Relaxed crystal structures

Na2EuGeS4 (I-42m), relaxed in r2SCAN:
{"group": "I-42m", "cell": {"a": 7.17, "c": 7.38}, "sites": [["Na", "4d", 0, 0.5, 0.25], ["Eu", "2a", 0, 0, 0], ["Ge", "2b", 0, 0, 0.5], ["S", "8i", 0.18, 0.18, 0.328]]}

Li2EuSiTe4 (I-42m), relaxed in r2SCAN:
{"group": "I-42m", "cell": {"a": 7.476, "c": 8.487}, "sites": [["Li", "4d", 0, 0.5, 0.25], ["Eu", "2a", 0, 0, 0], ["Si", "2b", 0, 0, 0.5], ["Te", "8i", 0.1964, 0.1964, 0.3326]]}
